Relaxed surfaces of MoOs6Re (P-6m2)

Miller indices refer to the conventional cell with roughly a = 5.5 Å, c = 4.4 Å. A slab's termination, or an adsorbate's site, needn't be the most stable one. Unless it was free, the lattice is the bulk crystal's, which may come from another functional.

A (0001) slab (3 Mo, 18 Os and 3 Re atoms), relaxed in r2SCAN with the first 8 atoms held:
24
Lattice="5.5018 0 0 -2.7509 4.7647 0 0 0 25.4553" pbc="T T F"
Os 0 1.585 11.64
Re 2.751 1.588 11.64
Os -1.378 3.972 11.64
Os 1.378 3.972 11.64
Os 1.381 0.797 13.815
Os 4.121 0.797 13.815
Mo 0 3.176 13.815
Os 2.751 3.17 13.815
Os 0 1.589 7.352
Re 2.751 1.588 7.401
Os -1.375 3.97 7.352
Os 1.375 3.97 7.352
Os 1.382 0.798 9.437
Os 4.12 0.798 9.437
Os 2.751 3.169 9.437
Mo 0 3.176 9.451
Os 0 1.594 16.023
Re 2.751 1.588 15.998
Os -1.37 3.968 16.023
Os 1.37 3.968 16.023
Os 1.38 0.797 18.09
Os 4.122 0.797 18.09
Mo 0 3.176 18.101
Os 2.751 3.172 18.09

A (10-10) slab (3 Mo, 18 Os and 3 Re atoms), relaxed in r2SCAN with the first 8 atoms held:
24
Lattice="4.3501 0 0 0 5.5018 0 0 0 27.2843" pbc="T T F"
Os 2.175 1.372 12.055
Os 2.175 4.129 12.055
Os 0 0 12.857
Mo 0 2.751 12.85
Re 2.175 0 14.439
Os 2.175 2.751 14.442
Os 0 1.37 15.23
Os 0 4.132 15.23
Os 2.175 1.399 7.393
Os 2.175 4.103 7.393
Mo 0 0 8.111
Os 0 2.751 8.091
Os 2.175 0 9.66
Re 2.175 2.751 9.654
Os 0 1.376 10.443
Os 0 4.126 10.443
Os 2.175 1.385 16.844
Os 2.175 4.117 16.844
Mo 0 0 17.63
Os 0 2.751 17.634
Os 2.175 0 19.212
Re 2.175 2.751 19.168
Os 0 1.369 19.895
Os 0 4.133 19.895

A (10-13) slab (8 Mo, 48 Os and 8 Re atoms), relaxed in r2SCAN with the first 24 atoms held:
64
Lattice="5.5018 0 0 2.7509 14.9413 0 0 0 25.9085" pbc="T T F"
Os 2.751 13.416 10.992
Mo 5.502 13.422 10.99
Os 1.378 4.433 11.452
Os 4.123 4.433 11.452
Os 4.121 11.146 11.682
Os 6.883 11.146 11.682
Os 5.502 2.149 12.147
Re 2.751 2.153 12.146
Mo 2.751 8.864 12.377
Os 5.502 8.857 12.379
Os 4.123 14.816 12.839
Os 6.88 14.816 12.839
Os 1.37 6.588 13.07
Os 4.132 6.588 13.07
Re 2.751 12.536 13.533
Os 5.502 12.532 13.534
Os 2.751 4.299 13.766
Mo 5.502 4.305 13.764
Os 4.129 10.258 14.226
Os 6.874 10.258 14.226
Os 1.381 2.029 14.457
Os 4.121 2.029 14.457
Os 2.751 7.974 14.921
Re 5.502 7.977 14.92
Os 1.387 3.079 7.445
Os 4.115 3.079 7.445
Re 2.751 0.926 8.117
Os 5.502 0.903 8.073
Mo 2.751 7.534 8.361
Os 5.502 7.507 8.394
Os 4.127 13.562 8.757
Os 6.877 13.562 8.757
Os 1.358 5.323 8.907
Os 4.144 5.323 8.907
Re 2.751 11.319 9.497
Os 5.502 11.322 9.45
Os 2.751 3.02 9.613
Mo 5.502 3.009 9.606
Os 4.124 9.029 9.992
Os 6.88 9.029 9.992
Os 1.381 0.746 10.295
Os 4.121 0.746 10.295
Os 2.751 6.683 10.711
Re 5.502 6.689 10.776
Mo 5.502 14.703 15.145
Os 2.751 14.724 15.176
Os 1.378 5.711 15.614
Os 4.124 5.711 15.614
Os 4.122 12.383 15.91
Os 6.881 12.383 15.91
Re 2.751 3.445 16.273
Os 5.502 3.44 16.311
Mo 2.751 10.084 16.457
Os 5.502 10.074 16.451
Os 1.384 1.122 17.018
Os 4.118 1.122 17.017
Os 4.134 7.824 17.148
Os 6.869 7.824 17.148
Re 2.751 13.877 17.49
Os 5.502 13.889 17.529
Os 2.751 5.522 17.826
Mo 5.502 5.561 17.83
Os 1.387 3.34 18.45
Os 4.115 3.34 18.45

A (20-21) slab (5 Mo, 30 Os and 5 Re atoms), relaxed in r2SCAN with the first 8 atoms held:
40
Lattice="5.5018 0 0 2.7509 9.9195 0 0 0 23.2921" pbc="T T F"
Os 5.502 3.049 11.477
Mo 2.751 3.053 11.472
Os 4.121 8.014 11.469
Os 6.883 8.014 11.469
Os 2.751 0.38 11.823
Re 5.502 0.382 11.82
Os 4.129 5.343 11.819
Os 6.874 5.343 11.819
Os 1.44 0.39 7.379
Os 4.063 0.389 7.378
Os 2.751 5.382 7.391
Mo 5.503 5.357 7.37
Os 5.502 2.587 7.687
Re 2.751 2.76 7.713
Os 4.102 7.621 7.7
Os 6.902 7.621 7.7
Os 1.372 4.19 9.369
Os 4.13 4.19 9.369
Os 2.751 9.161 9.386
Mo 5.502 9.158 9.404
Os 1.383 1.515 9.691
Os 4.118 1.515 9.69
Re 2.75 6.484 9.704
Os 5.501 6.47 9.684
Os 1.344 1.92 13.597
Os 4.158 1.92 13.598
Mo 2.751 6.872 13.582
Os 5.502 6.869 13.598
Os 2.751 4.2 13.911
Re 5.501 4.194 13.874
Os 4.139 9.181 13.925
Os 6.864 9.181 13.925
Os 2.751 0.889 15.608
Os 4.121 5.736 15.602
Os 6.883 5.736 15.601
Mo 5.502 0.59 15.665
Os 1.298 3.062 15.901
Os 4.203 3.062 15.902
Os 2.751 7.941 15.907
Re 5.5 7.988 15.852
